Relaxed structures: Fm-3m CoSi2(111) on R-3c CaCO3(0001)

7 cells of CoSi2(111) on 4 of CaCO3(0001), with [12-3] along [1-210]; the film is strained by +0.8% and +0.8% in the plane and −0.5% along its normal. The learned potential PET-MAD placed the film on the substrate, for up to three pairs of terminations. DFT then relaxed up to 6 Å on each side of the interface, with the rest of the substrate held and the rest of the film rigid, and the same atoms of each slab alone.

The strained slab of Fm-3m CoSi2(111) alone (28 Co and 56 Si atoms), relaxed in r2SCAN+rVV10:
84
Lattice="-10.0129 0 0 5.0064 -8.6714 0 0 0 24" pbc="T T F"
Si -1.477 -8.411 6.814
Si 2.099 -7.172 6.814
Si -4.338 -5.933 6.814
Si -0.762 -4.694 6.814
Si -7.199 -3.456 6.814
Si -3.623 -2.217 6.814
Si -0.047 -0.978 6.814
Co -3.625 -7.997 7.453
Co -0.049 -6.759 7.453
Co -6.485 -5.52 7.453
Co -2.909 -4.281 7.453
Co 0.667 -3.042 7.453
Co -5.77 -1.804 7.453
Co -2.194 -0.565 7.453
Si 4.248 -7.587 8.19
Si -2.189 -6.348 8.19
Si 1.387 -5.109 8.19
Si -5.05 -3.871 8.19
Si -1.474 -2.632 8.19
Si -7.91 -1.393 8.19
Si -4.335 -0.154 8.19
Si -3.627 -8.009 9.729
Si -0.051 -6.771 9.729
Si -6.488 -5.532 9.729
Si -2.912 -4.293 9.729
Si 0.664 -3.054 9.729
Si -5.772 -1.816 9.729
Si -2.197 -0.577 9.729
Co 4.247 -7.599 10.488
Co -2.19 -6.36 10.488
Co 1.386 -5.121 10.488
Co -5.051 -3.882 10.488
Co -1.475 -2.643 10.488
Co -7.912 -1.405 10.488
Co -4.335 -0.166 10.488
Si -1.472 -8.425 11.209
Si 2.104 -7.186 11.209
Si -4.332 -5.947 11.209
Si -0.756 -4.709 11.209
Si -7.193 -3.47 11.209
Si -3.617 -2.231 11.209
Si -0.041 -0.992 11.209
Si 4.252 -7.583 12.773
Si -2.185 -6.344 12.773
Si 1.391 -5.105 12.773
Si -5.045 -3.866 12.773
Si -1.469 -2.628 12.773
Si -7.906 -1.389 12.773
Si -4.33 -0.15 12.773
Co -1.471 -8.41 13.521
Co 2.105 -7.171 13.521
Co -4.332 -5.933 13.521
Co -0.756 -4.694 13.521
Co -7.193 -3.455 13.521
Co -3.617 -2.216 13.521
Co -0.041 -0.977 13.521
Si -3.614 -7.996 14.277
Si -0.039 -6.757 14.277
Si -6.475 -5.518 14.277
Si -2.899 -4.279 14.277
Si 0.677 -3.041 14.277
Si -5.76 -1.802 14.277
Si -2.184 -0.563 14.277
Si -1.472 -8.412 15.82
Si 2.104 -7.174 15.82
Si -4.333 -5.935 15.82
Si -0.756 -4.696 15.82
Si -7.193 -3.457 15.82
Si -3.617 -2.219 15.82
Si -0.041 -0.98 15.82
Co -3.618 -8.001 16.572
Co -0.042 -6.763 16.572
Co -6.479 -5.524 16.572
Co -2.903 -4.285 16.572
Co 0.673 -3.046 16.572
Co -5.764 -1.807 16.572
Co -2.188 -0.569 16.572
Si 4.249 -7.585 17.179
Si -2.187 -6.346 17.179
Si 1.389 -5.108 17.179
Si -5.048 -3.869 17.179
Si -1.472 -2.63 17.179
Si -7.909 -1.391 17.179
Si -4.333 -0.152 17.179

The interface (28 C, 28 Ca, 28 Co, 84 O and 56 Si atoms), relaxed in r2SCAN+rVV10:
224
Lattice="-10.0129 0 0 5.0064 -8.6714 0 0 0 44.8" pbc="T T F"
O -0.975 -7.702 6.817
Ca -0.009 -5.676 6.778
O -3.478 -3.366 6.817
Ca -2.512 -1.34 6.778
O -2.382 -6.046 7.138
O -4.885 -1.711 7.138
O 3.72 -7.646 7.293
C -2.137 -7.304 7.263
O 1.216 -3.31 7.293
C -4.64 -2.968 7.263
O 1.543 -8.08 7.407
C 2.522 -7.225 7.372
O 2.207 -5.974 7.355
O -0.96 -3.744 7.407
C 0.018 -2.89 7.372
O -0.296 -1.639 7.355
O -2.88 -8.118 7.875
O -5.383 -3.783 7.875
Ca -2.757 -4.474 8.737
Ca -5.26 -0.138 8.737
Ca -4.856 -8.603 8.809
Ca -7.36 -4.267 8.809
O -1.286 -5.86 10.02
O -3.79 -1.525 10.02
O 0.649 -6.951 10.091
C 0.004 -5.836 10.091
O 0.634 -4.717 10.143
O -1.854 -2.615 10.091
C -2.499 -1.5 10.091
O -1.869 -0.382 10.143
O -6.3 -5.789 10.243
O -8.803 -1.453 10.243
O -4.4 -6.931 10.316
C -5.022 -5.808 10.326
O -6.903 -2.595 10.316
C -7.525 -1.472 10.326
O -4.346 -4.724 10.413
O -6.85 -0.388 10.413
Ca -2.503 -7.226 11.602
Ca 2.503 -7.226 11.602
Ca -5.006 -2.89 11.602
Ca 0 -2.89 11.602
O -0.645 -7.553 13
O 4.361 -7.553 13
O -3.149 -5.454 13
O 1.858 -5.454 13
O -6.219 -4.336 13
C -2.503 -4.336 13
O -1.212 -4.336 13
C 2.503 -4.336 13
O -3.149 -3.218 13
O 1.858 -3.218 13
O -5.652 -1.118 13
O -0.645 -1.118 13
O -8.722 0 13
C -5.006 0 13
O -3.716 0 13
C 0 0 13
Ca -5.006 -5.781 14.399
Ca 0 -5.781 14.399
Ca -7.51 -1.445 14.399
Ca -2.503 -1.445 14.399
O -1.858 -8.344 15.797
O 3.149 -8.344 15.797
O -3.794 -7.226 15.797
C -2.503 -7.226 15.797
O 1.212 -7.226 15.797
C 2.503 -7.226 15.797
O -1.858 -6.108 15.797
O 3.149 -6.108 15.797
O -4.361 -4.008 15.797
O 0.645 -4.008 15.797
O -6.297 -2.89 15.797
C -5.006 -2.89 15.797
O -1.291 -2.89 15.797
C 0 -2.89 15.797
O -4.361 -1.773 15.797
O 0.645 -1.773 15.797
Ca -2.503 -4.336 17.196
Ca 2.503 -4.336 17.196
Ca -5.006 0 17.196
Ca 0 0 17.196
O -5.652 -6.899 18.594
O -0.645 -6.899 18.594
C -5.006 -5.781 18.594
O -3.716 -5.781 18.594
C 0 -5.781 18.594
O 1.291 -5.781 18.594
O -5.652 -4.663 18.594
O -0.645 -4.663 18.594
O -8.155 -2.563 18.594
O -3.149 -2.563 18.594
C -7.51 -1.445 18.594
O -6.219 -1.445 18.594
C -2.503 -1.445 18.594
O -1.212 -1.445 18.594
O -8.155 -0.327 18.594
O -3.149 -0.327 18.594
Ca -0.029 -2.89 19.898
Ca -2.433 -7.254 20.035
Ca 2.449 -7.24 20.018
Ca -4.973 -2.85 20.062
O 1.234 -4.344 21.136
O -1.974 -3.188 21.223
O -9.344 -1.113 21.197
C -4.942 -8.663 21.327
O 3.784 -8.608 21.384
O -4.258 -7.579 21.434
O 0.491 -7.49 21.387
O -1.823 -5.404 21.407
C 2.499 -4.376 21.357
C -2.543 -4.335 21.375
O -6.831 -3.299 21.408
O -3.821 -4.406 21.493
O -4.245 -1.036 21.494
O -6.301 -0.158 21.469
C -5.025 -0.005 21.456
O 3.056 -5.527 21.553
Ca 0.092 -5.553 22.728
Ca -2.257 -1.469 22.791
Ca -5.096 -5.963 22.877
Ca -7.756 -1.612 22.866
O 1.125 -3.57 23.797
O -0.076 -1.682 23.838
O 1.947 -8.153 23.87
O -1.091 -3.673 23.86
C 0.006 -2.956 23.866
O -3.188 -6.442 24.14
O -5.897 -2.159 24.118
O -2.304 -8.498 24.285
C -2.19 -7.233 24.258
O -4.91 -4.158 24.295
C -4.877 -2.89 24.276
O -0.997 -6.718 24.406
O -3.721 -2.296 24.491
O 3.639 -6.893 24.648
C 2.548 -7.45 24.745
Ca -5.036 -0.174 24.986
Ca -2.733 -4.425 25.122
O 1.784 -7.324 25.879
Si 2.118 -7.147 27.555
Si -7.185 -3.437 27.615
Si -3.606 -2.192 27.648
Si -0.054 -0.946 27.631
Si -1.493 -8.38 27.708
Si -4.342 -5.919 27.651
Si -0.747 -4.678 27.673
Co -2.904 -4.261 28.23
Co -5.756 -1.784 28.238
Co -3.628 -7.97 28.294
Co -0.052 -6.739 28.318
Co -6.475 -5.492 28.282
Co 0.675 -3.013 28.252
Co -2.183 -0.557 28.307
Si 4.242 -7.566 28.985
Si -2.199 -6.315 29.025
Si 1.399 -5.088 28.974
Si -5.038 -3.841 29.008
Si -1.466 -2.62 29.018
Si -7.906 -1.378 28.989
Si -4.316 -0.129 29.001
Si -2.905 -4.268 30.536
Si 0.673 -3.033 30.538
Si -5.764 -1.796 30.532
Si -3.626 -7.988 30.561
Si -0.041 -6.75 30.572
Si -6.48 -5.512 30.552
Si -2.191 -0.557 30.567
Co 4.248 -7.578 31.297
Co -2.19 -6.336 31.306
Co 1.396 -5.098 31.285
Co -5.041 -3.854 31.299
Co -1.463 -2.633 31.306
Co -7.905 -1.385 31.291
Co -4.333 -0.146 31.3
Si -1.469 -8.403 32.025
Si 2.109 -7.162 32.039
Si -4.332 -5.922 32.026
Si -0.745 -4.692 32.026
Si -7.183 -3.448 32.022
Si -3.607 -2.209 32.026
Si -0.036 -0.974 32.025
Si 4.261 -7.562 33.587
Si -2.176 -6.323 33.587
Si 1.401 -5.085 33.587
Si -5.036 -3.846 33.587
Si -1.46 -2.607 33.587
Si -7.897 -1.368 33.587
Si -4.321 -0.129 33.587
Co -1.462 -8.389 34.335
Co 2.114 -7.151 34.335
Co -4.323 -5.912 34.335
Co -0.747 -4.673 34.335
Co -7.184 -3.434 34.335
Co -3.608 -2.196 34.335
Co -0.032 -0.957 34.335
Si -3.606 -7.975 35.091
Si -0.03 -6.736 35.091
Si -6.466 -5.497 35.091
Si -2.89 -4.259 35.091
Si 0.686 -3.02 35.091
Si -5.751 -1.781 35.091
Si -2.175 -0.542 35.091
Si -1.463 -8.392 36.633
Si 2.113 -7.153 36.633
Si -4.324 -5.914 36.633
Si -0.747 -4.676 36.633
Si -7.184 -3.437 36.633
Si -3.608 -2.198 36.633
Si -0.032 -0.959 36.633
Co -3.609 -7.981 37.385
Co -0.033 -6.742 37.385
Co -6.47 -5.503 37.385
Co -2.894 -4.264 37.385
Co 0.682 -3.026 37.385
Co -5.755 -1.787 37.385
Co -2.179 -0.548 37.385
Si 4.258 -7.564 37.993
Si -2.178 -6.326 37.993
Si 1.398 -5.087 37.993
Si -5.039 -3.848 37.993
Si -1.463 -2.609 37.993
Si -7.9 -1.371 37.993
Si -4.324 -0.132 37.993
